Relaxed surfaces of MoTa3W12N24 (P-31m)

Miller indices refer to the conventional cell with roughly a = 5.0 Å, c = 20.4 Å. A slab's termination, or an adsorbate's site, needn't be the most stable one. Unless it was free, the lattice is the bulk crystal's, which may come from another functional.

A (0001) slab with MoN2 beyond the crystal's formula (Mo2N26Ta3W12), relaxed in r2SCAN:
43
Lattice="5.0031 0 0 -2.5016 4.3328 0 0 0 37.785" pbc="T T F"
N 0.005 0 7.131
Mo 5.001 0 8.771
N 1.64 0 9.919
N 4.178 1.424 9.919
N 1.677 2.909 9.919
W 3.288 0 11.175
W 0.853 1.483 11.175
W 3.355 2.85 11.175
N 1.612 0 12.427
N 4.193 1.397 12.428
N 1.692 2.935 12.428
Ta 5.002 0 13.776
N 3.386 0 15.07
N 0.807 1.4 15.069
N 3.309 2.933 15.069
W 1.732 0 16.323
W 4.136 1.501 16.323
W 1.634 2.832 16.323
N 3.39 0 17.571
N 0.806 1.397 17.571
N 3.307 2.936 17.571
Ta 0 0 18.892
N 1.614 0 20.214
N -0.806 1.397 20.214
N 1.696 2.936 20.214
W 3.271 0 21.462
W 0.867 1.501 21.462
W -1.634 2.832 21.462
N 1.617 0 22.715
N -0.807 1.4 22.716
N 1.694 2.933 22.716
Ta 0.001 0 24.009
N 3.391 0 25.358
N 0.81 1.397 25.357
N -1.692 2.935 25.357
W 1.715 0 26.61
W -0.853 1.483 26.609
W 1.649 2.85 26.609
N 3.363 0 27.866
N 0.825 1.424 27.866
N -1.677 2.909 27.866
Mo 0.002 0 29.014
N 4.998 0 30.654

A (0001) slab with N2 beyond the crystal's formula (Mo2N50Ta6W24), relaxed in r2SCAN:
82
Lattice="5.0031 0 0 0 8.6657 0 0 0 37.785" pbc="T T F"
N 0.003 0 7.105
Mo 0.007 0 8.744
N 1.635 0 9.915
N 4.2 1.4 9.914
N 4.2 7.266 9.914
N 1.73 2.89 10.029
N 4.185 4.333 10.021
N 1.73 5.775 10.029
W 3.36 2.856 11.137
W 0.806 4.333 11.088
W 3.36 5.81 11.137
W 3.275 0 11.169
W 0.87 1.497 11.168
W 0.87 7.169 11.168
N 1.618 0 12.422
N 4.198 1.394 12.408
N 1.704 2.93 12.447
N 4.105 4.333 12.429
N 1.704 5.735 12.447
N 4.198 7.271 12.408
Ta 2.5 4.333 13.704
Ta 5 0 13.75
N 3.392 0 15.066
N 0.806 1.395 15.07
N 3.304 2.945 15.085
N 0.896 4.333 15.085
N 3.304 5.721 15.085
N 0.806 7.27 15.07
W 1.735 0 16.319
W 4.134 1.505 16.318
W 1.634 2.829 16.32
W 4.239 4.333 16.321
W 1.634 5.836 16.32
W 4.134 7.161 16.318
N 3.393 0 17.561
N 0.804 1.392 17.565
N 3.308 2.935 17.575
N 0.891 4.333 17.576
N 3.308 5.731 17.575
N 0.804 7.274 17.565
Ta 5.003 0 18.901
Ta 2.502 4.333 18.884
N 1.61 0 20.209
N 4.196 1.398 20.21
N 1.697 2.941 20.22
N 4.111 4.333 20.224
N 1.697 5.724 20.22
N 4.196 7.268 20.21
W 3.266 0 21.464
W 0.867 1.503 21.465
W 3.37 2.828 21.467
W 0.766 4.333 21.466
W 3.37 5.838 21.467
W 0.867 7.162 21.465
N 1.605 0 22.7
N 4.2 1.388 22.699
N 1.696 2.937 22.715
N 4.112 4.333 22.719
N 1.696 5.728 22.715
N 4.2 7.278 22.699
Ta 2.505 4.333 24.035
Ta 0.001 0 24.081
N 0.798 1.402 25.338
N 0.798 7.263 25.338
N 3.4 0 25.356
N 3.307 2.938 25.377
N 0.884 4.333 25.363
N 3.307 5.727 25.377
W 4.144 1.477 26.648
W 1.632 2.836 26.617
W 4.23 4.333 26.616
W 1.632 5.829 26.617
W 4.144 7.189 26.648
W 1.695 0 26.697
N 3.32 0 27.764
N 0.771 1.442 27.756
N 0.771 7.223 27.756
N 3.305 2.933 27.871
N 0.867 4.333 27.87
N 3.305 5.733 27.871
Mo 2.494 4.333 29.041
N 2.499 4.333 30.68

A (0001) slab with Mo2N2 beyond the crystal's formula (Mo4N50Ta6W24), relaxed in r2SCAN:
84
Lattice="5.0031 0 0 0 8.6657 0 0 0 37.785" pbc="T T F"
N 2.529 4.329 7.112
Mo 2.503 4.332 8.764
Mo 0.013 0 8.985
N 1.707 0 9.809
N 4.175 1.45 9.834
N 4.175 7.216 9.834
N 1.674 2.9 9.879
N 4.148 4.333 9.89
N 1.674 5.766 9.879
W 0.801 4.333 11.149
W 3.291 0 11.163
W 0.865 1.491 11.157
W 3.347 2.869 11.157
W 3.347 5.797 11.157
W 0.865 7.175 11.157
N 1.613 0 12.396
N 4.207 1.383 12.397
N 1.695 2.933 12.408
N 4.102 4.333 12.411
N 1.695 5.733 12.408
N 4.207 7.283 12.397
Ta 5.001 0 13.839
Ta 2.503 4.333 13.837
N 3.376 0 15.051
N 0.814 1.41 15.053
N 3.315 2.924 15.053
N 0.874 4.333 15.055
N 3.315 5.742 15.053
N 0.814 7.256 15.052
W 1.724 0 16.321
W 4.141 1.493 16.321
W 1.639 2.84 16.322
W 4.226 4.333 16.322
W 1.639 5.826 16.322
W 4.141 7.173 16.321
N 3.387 0 17.572
N 0.808 1.399 17.573
N 3.31 2.933 17.573
N 0.885 4.333 17.573
N 3.31 5.733 17.573
N 0.808 7.266 17.573
Ta 0 0 18.892
Ta 2.502 4.333 18.892
N 1.616 0 20.213
N 4.195 1.399 20.212
N 1.694 2.933 20.212
N 4.118 4.333 20.212
N 1.693 5.732 20.212
N 4.195 7.266 20.212
W 3.279 0 21.464
W 0.862 1.493 21.464
W 3.364 2.84 21.463
W 0.777 4.333 21.463
W 3.364 5.826 21.463
W 0.862 7.172 21.464
N 1.627 0 22.734
N 4.189 1.41 22.733
N 1.689 2.924 22.732
N 4.13 4.333 22.73
N 1.689 5.741 22.732
N 4.189 7.256 22.732
Ta 0.002 0 23.946
Ta 2.5 4.333 23.948
N 3.39 0 25.388
N 0.796 1.383 25.388
N 3.308 2.933 25.377
N 0.901 4.333 25.374
N 3.308 5.732 25.377
N 0.796 7.282 25.388
W 1.712 0 26.622
W 4.138 1.491 26.628
W 1.656 2.869 26.627
W 4.203 4.333 26.636
W 1.656 5.796 26.628
W 4.138 7.174 26.628
N 3.329 2.9 27.906
N 0.855 4.333 27.895
N 3.329 5.766 27.906
N 3.296 0 27.976
N 0.828 1.45 27.951
N 0.828 7.215 27.951
Mo 4.99 0 28.8
Mo 2.5 4.333 29.021
N 2.474 4.336 30.673
